Relaxed point defects in Mo4Si4FeCo3 (Pm)

Each is one defect in a periodic cell, named by the atoms that it adds and removes. Nearby atoms may have rearranged, and its site needn't be the most stable one. Unless it was free, the lattice is the bulk crystal's, which may come from another functional.

One Mo vacancy (Co24Fe8Mo31Si32, net moment 24.5 μB), relaxed in r2SCAN:
95
Lattice="-0.0282 7.709 -8.1389 -9.3066 -7.709 0.0809 -18.5569 -15.418 16.4395" pbc="T T T"
Co -4.617 3.842 -6.766
Mo -2.333 5.276 -6.762
Mo -4.681 1.455 -5.375
Mo -9.308 -1.483 -5.32
Fe -7.098 0.03 -5.343
Co -3.436 3.854 -4.768
Si -1.043 3.852 -4.818
Si -2.351 1.975 -4.013
Si -8.29 0.003 -3.266
Co -5.902 0.007 -3.328
Co -11.575 -3.808 -2.65
Mo -4.635 2.456 -2.668
Mo -9.3 -2.443 -2.65
Mo -6.991 -1.456 -1.284
Fe -4.719 -0.001 -1.285
Mo -16.295 -6.251 -1.2
Mo -11.655 -6.266 -1.241
Si -12.653 -3.854 -0.656
Si -8.014 -3.866 -0.694
Co -5.757 -3.858 -0.672
Co -10.408 -3.838 -0.638
Si -9.358 -5.749 0.13
Si -9.306 -1.975 0.111
Si -4.651 -1.971 0.07
Si -13.959 -5.738 0.156
Co -17.526 -7.709 0.841
Si -15.25 -7.708 0.868
Co -12.861 -7.709 0.851
Si -10.648 -7.691 1.104
Mo -11.617 -5.263 1.446
Mo -6.951 -5.232 1.408
Co -9.235 -3.874 1.411
Mo -11.604 -2.446 1.448
Mo -6.941 -2.449 1.419
Co -13.886 -3.848 1.454
Mo -13.988 -9.151 2.819
Mo -13.979 -6.276 2.822
Fe -9.268 -6.287 2.84
Mo -18.617 -9.171 2.887
Fe -16.372 -7.709 2.874
Si -10.303 -3.879 3.391
Co -8.06 -3.879 3.422
Si -5.655 -3.853 3.368
Co -12.71 -3.858 3.453
Si -11.609 -9.612 4.102
Si -11.607 -5.808 4.1
Si -16.29 -9.684 4.236
Si -6.967 -5.732 4.17
Si -20.925 -9.691 4.281
Si -12.885 -7.711 4.838
Co -10.536 -7.696 4.81
Co -15.188 -7.71 4.887
Si -17.565 -7.709 4.987
Mo -13.915 -10.154 5.534
Mo -13.913 -5.262 5.537
Mo -9.268 -5.258 5.508
Co -20.851 -11.608 5.569
Co -16.206 -11.553 5.555
Mo -18.574 -10.156 5.583
Mo -16.278 -9.159 6.94
Mo -11.618 -9.161 6.875
Fe -13.993 -7.708 6.893
Fe -9.36 -7.709 6.868
Mo -25.585 -13.968 7.028
Mo -20.928 -13.969 6.951
Si -17.287 -11.551 7.537
Co -15.027 -11.554 7.547
Si -21.932 -11.564 7.561
Co -19.682 -11.573 7.584
Si -18.59 -13.447 8.323
Si -18.624 -9.657 8.34
Si -13.931 -9.673 8.277
Si -23.242 -13.452 8.356
Co -22.145 -15.414 9.016
Si -19.873 -15.416 9.039
Co -26.827 -15.397 9.084
Si -24.533 -15.419 9.093
Mo -16.225 -12.967 9.63
Co -18.517 -11.559 9.638
Mo -16.228 -10.155 9.632
Mo -20.888 -12.966 9.668
Mo -18.586 -13.964 11.024
Mo -23.236 -16.875 11.065
Fe -20.97 -15.416 11.053
Co -17.342 -11.559 11.64
Si -14.934 -11.573 11.577
Si -16.255 -13.45 12.379
Si -25.542 -17.383 12.458
Si -22.186 -15.424 13.142
Co -19.805 -15.418 13.078
Mo -18.554 -12.965 13.724
Co -25.482 -19.276 13.766
Mo -23.196 -17.874 13.755
Mo -20.9 -16.862 15.123
Fe -18.673 -15.411 15.14

One Fe vacancy (Co24Fe7Mo32Si32, net moment 21.8 μB), relaxed in r2SCAN:
95
Lattice="-0.0282 7.709 -8.1389 -9.3066 -7.709 0.0809 -18.5569 -15.418 16.4395" pbc="T T T"
Co -4.611 3.856 -6.763
Mo -2.32 5.257 -6.765
Mo -9.359 -1.438 -5.363
Mo -4.669 1.461 -5.369
Co -3.435 3.859 -4.762
Si -1.033 3.861 -4.821
Si -6.986 1.908 -4.077
Si -2.339 1.973 -4.022
Si -11.658 -1.967 -3.94
Co -5.922 0 -3.367
Si -8.261 0 -3.343
Mo -4.649 2.447 -2.688
Co -11.581 -3.85 -2.632
Mo -9.29 -2.447 -2.643
Mo -6.994 -1.45 -1.307
Fe -4.733 0 -1.316
Mo -16.3 -6.259 -1.226
Mo -11.645 -6.252 -1.247
Si -8.002 -3.854 -0.7
Co -5.755 -3.847 -0.672
Co -10.405 -3.851 -0.635
Si -12.663 -3.844 -0.648
Si -13.964 -5.739 0.141
Si -9.305 -5.738 0.11
Si -9.308 -1.966 0.094
Si -4.657 -1.97 0.06
Co -17.517 -7.709 0.834
Co -12.872 -7.709 0.797
Si -10.599 -7.709 0.825
Si -15.247 -7.709 0.859
Mo -6.959 -5.267 1.417
Co -9.24 -3.845 1.411
Mo -6.955 -2.453 1.408
Mo -11.599 -5.257 1.455
Co -13.889 -3.856 1.456
Mo -11.607 -2.452 1.451
Mo -13.963 -9.162 2.843
Fe -11.718 -7.709 2.831
Mo -13.963 -6.256 2.843
Mo -9.331 -6.271 2.776
Mo -18.609 -9.166 2.885
Fe -16.347 -7.709 2.871
Si -10.311 -3.861 3.399
Co -8.063 -3.853 3.413
Si -5.664 -3.854 3.36
Co -12.713 -3.859 3.458
Si -16.279 -9.684 4.246
Si -11.63 -5.742 4.199
Si -20.924 -9.682 4.279
Co -10.531 -7.709 4.845
Co -15.18 -7.709 4.895
Si -12.912 -7.709 4.942
Si -17.558 -7.709 4.966
Co -16.2 -11.603 5.531
Mo -13.925 -10.162 5.544
Mo -13.925 -5.256 5.544
Mo -9.262 -5.262 5.496
Co -20.86 -11.567 5.588
Mo -18.573 -10.165 5.581
Mo -16.277 -9.154 6.946
Mo -11.622 -9.158 6.895
Fe -9.335 -7.709 6.851
Mo -25.583 -13.973 7.027
Mo -20.929 -13.969 6.976
Fe -14.048 -7.709 6.954
Si -17.28 -11.564 7.52
Co -15.034 -11.571 7.547
Si -21.941 -11.574 7.571
Co -19.683 -11.566 7.584
Si -18.586 -13.452 8.314
Si -18.584 -9.68 8.329
Si -13.967 -9.663 8.299
Si -23.273 -13.464 8.38
Co -22.148 -15.418 9.027
Si -19.869 -15.418 9.044
Co -26.797 -15.418 9.113
Si -24.586 -15.418 9.351
Mo -16.233 -12.965 9.628
Co -18.518 -11.573 9.631
Mo -16.237 -10.151 9.637
Mo -20.886 -12.966 9.67
Mo -18.581 -13.961 11.024
Mo -23.225 -16.879 11.071
Fe -20.964 -15.418 11.053
Co -17.342 -11.565 11.632
Si -14.942 -11.564 11.579
Si -25.543 -17.326 12.363
Si -16.251 -13.443 12.384
Si -22.194 -15.418 13.125
Co -19.801 -15.418 13.073
Mo -18.545 -12.962 13.719
Co -25.479 -19.233 13.75
Mo -23.206 -17.865 13.751
Mo -20.895 -16.875 15.112
Fe -18.621 -15.418 15.116

One Co vacancy (Co23Fe8Mo32Si32, net moment 23.7 μB), relaxed in r2SCAN:
95
Lattice="-0.0282 7.709 -8.1389 -9.3066 -7.709 0.0809 -18.5569 -15.418 16.4395" pbc="T T T"
Co -4.609 3.854 -6.761
Mo -2.328 5.253 -6.769
Mo -4.679 1.453 -5.371
Mo -9.339 -1.46 -5.335
Fe -7.07 -0.006 -5.346
Si -1.042 3.854 -4.819
Co -3.456 3.854 -4.748
Si -2.354 1.975 -4.017
Si -11.66 -1.975 -3.936
Si -8.279 -0.01 -3.255
Co -5.912 0.025 -3.33
Mo -4.657 2.456 -2.688
Co -11.575 -3.854 -2.618
Mo -9.294 -2.456 -2.633
Mo -6.991 -1.456 -1.271
Fe -4.736 0.007 -1.297
Mo -11.644 -6.25 -1.242
Mo -16.305 -6.243 -1.216
Si -7.997 -3.854 -0.693
Co -5.744 -3.854 -0.68
Si -12.654 -3.854 -0.648
Co -10.386 -3.854 -0.588
Si -13.965 -5.734 0.14
Si -9.306 -5.738 0.128
Si -9.306 -1.971 0.128
Si -4.66 -1.968 0.067
Co -17.519 -7.7 0.845
Co -12.865 -7.706 0.802
Si -10.593 -7.708 0.834
Si -15.244 -7.701 0.873
Mo -6.955 -5.268 1.397
Co -13.895 -3.854 1.442
Mo -6.955 -2.441 1.397
Mo -11.591 -5.245 1.467
Co -9.163 -3.854 1.502
Mo -11.591 -2.464 1.467
Mo -13.957 -9.162 2.849
Fe -11.705 -7.716 2.835
Mo -13.959 -6.25 2.842
Mo -9.318 -6.267 2.826
Mo -18.624 -9.151 2.907
Fe -16.348 -7.703 2.873
Si -5.697 -3.854 3.347
Co -12.706 -3.854 3.447
Si -10.19 -3.854 3.467
Si -7.05 -5.696 4.104
Si -16.357 -9.722 4.185
Si -11.628 -5.729 4.188
Si -20.935 -9.689 4.269
Co -15.19 -7.734 4.89
Si -12.909 -7.708 4.925
Co -10.53 -7.717 4.858
Si -17.557 -7.699 4.965
Co -16.24 -11.563 5.466
Mo -13.935 -10.165 5.531
Mo -13.923 -5.262 5.538
Mo -9.296 -5.283 5.492
Co -20.875 -11.563 5.601
Mo -18.603 -10.135 5.573
Mo -16.277 -9.175 6.923
Mo -11.616 -9.168 6.897
Fe -14.014 -7.716 6.923
Fe -9.356 -7.714 6.889
Mo -25.576 -13.962 7.03
Mo -20.927 -13.963 6.977
Si -17.3 -11.563 7.493
Co -15.054 -11.563 7.523
Si -21.941 -11.563 7.575
Co -19.687 -11.563 7.593
Si -18.592 -13.444 8.327
Si -18.592 -9.683 8.327
Si -13.937 -9.684 8.279
Si -23.245 -13.45 8.368
Co -22.144 -15.421 9.022
Co -26.797 -15.427 9.064
Si -24.522 -15.426 9.093
Si -19.872 -15.418 9.053
Mo -16.233 -12.958 9.626
Co -18.516 -11.563 9.638
Mo -16.233 -10.169 9.626
Mo -20.885 -12.962 9.67
Mo -18.589 -13.958 11.023
Mo -23.237 -16.877 11.062
Fe -20.984 -15.411 11.055
Co -17.343 -11.563 11.64
Si -14.933 -11.563 11.576
Si -16.248 -13.447 12.376
Si -25.555 -17.389 12.457
Si -22.187 -15.419 13.145
Co -19.808 -15.41 13.078
Mo -18.545 -12.962 13.725
Co -25.479 -19.272 13.765
Mo -23.201 -17.865 13.757
Mo -20.899 -16.873 15.116
Fe -18.634 -15.413 15.108

One Si vacancy (Co24Fe8Mo32Si31, net moment 24.7 μB), relaxed in r2SCAN:
95
Lattice="-0.0282 7.709 -8.1389 -9.3066 -7.709 0.0809 -18.5569 -15.418 16.4395" pbc="T T T"
Co -4.607 3.852 -6.753
Mo -2.323 5.254 -6.763
Fe -7.039 0 -5.378
Mo -9.332 -1.447 -5.338
Mo -4.661 1.461 -5.325
Si -1.032 3.853 -4.819
Co -3.434 3.862 -4.75
Si -2.336 1.961 -4.034
Si -11.645 -1.971 -3.941
Si -8.273 0 -3.269
Co -5.902 0 -3.317
Mo -4.635 2.461 -2.676
Co -11.572 -3.865 -2.629
Mo -9.293 -2.456 -2.638
Mo -6.991 -1.462 -1.277
Fe -4.733 0 -1.293
Mo -16.298 -6.246 -1.196
Mo -11.648 -6.249 -1.247
Si -7.999 -3.855 -0.685
Co -5.742 -3.895 -0.656
Co -10.403 -3.86 -0.626
Si -12.668 -3.832 -0.642
Si -13.968 -5.729 0.147
Si -9.313 -5.74 0.108
Si -9.321 -1.963 0.124
Si -4.662 -1.979 0.066
Co -12.872 -7.709 0.808
Si -10.599 -7.709 0.83
Co -17.549 -7.709 0.852
Si -15.259 -7.709 0.869
Mo -6.949 -5.28 1.413
Co -9.227 -3.862 1.419
Mo -6.953 -2.456 1.413
Mo -11.608 -2.448 1.446
Mo -11.602 -5.253 1.457
Co -13.886 -3.851 1.467
Mo -13.955 -9.165 2.845
Fe -11.692 -7.709 2.837
Mo -13.955 -6.252 2.845
Mo -9.304 -6.261 2.801
Mo -18.623 -9.151 2.892
Fe -16.345 -7.709 2.876
Si -10.31 -3.852 3.4
Co -8.058 -3.859 3.422
Si -5.66 -3.851 3.361
Co -12.712 -3.861 3.47
Si -16.276 -9.678 4.237
Si -11.617 -5.737 4.197
Si -6.966 -5.737 4.164
Si -20.921 -9.669 4.267
Co -15.164 -7.709 4.89
Si -12.897 -7.709 4.923
Co -10.517 -7.709 4.855
Si -17.556 -7.709 4.962
Mo -9.265 -5.252 5.501
Co -20.851 -11.552 5.59
Co -16.197 -11.561 5.553
Mo -18.567 -10.155 5.585
Mo -13.916 -10.153 5.552
Mo -13.916 -5.264 5.552
Mo -11.605 -9.176 6.892
Mo -16.277 -9.143 6.922
Fe -9.345 -7.709 6.884
Mo -25.583 -13.984 7.003
Mo -20.912 -13.95 6.973
Fe -13.916 -7.709 6.972
Si -17.277 -11.562 7.535
Si -21.946 -11.585 7.578
Co -19.682 -11.558 7.594
Co -15.021 -11.522 7.563
Si -18.599 -13.454 8.343
Si -18.591 -9.678 8.328
Si -23.207 -13.532 8.442
Si -13.901 -9.595 8.361
Si -20.037 -15.418 8.999
Co -26.789 -15.418 9.064
Co -24.384 -15.418 9.069
Mo -16.232 -12.961 9.633
Co -18.505 -11.555 9.639
Mo -16.227 -10.137 9.632
Mo -20.886 -12.969 9.666
Fe -21.041 -15.418 10.999
Mo -18.595 -13.975 11.031
Mo -23.218 -16.878 11.114
Co -17.336 -11.558 11.641
Si -14.939 -11.567 11.581
Si -16.248 -13.448 12.376
Si -25.551 -17.389 12.465
Si -22.17 -15.418 13.149
Co -19.8 -15.418 13.079
Mo -18.539 -12.971 13.723
Co -25.476 -19.274 13.772
Mo -23.192 -17.878 13.763
Mo -20.899 -16.877 15.112
Fe -18.626 -15.418 15.116
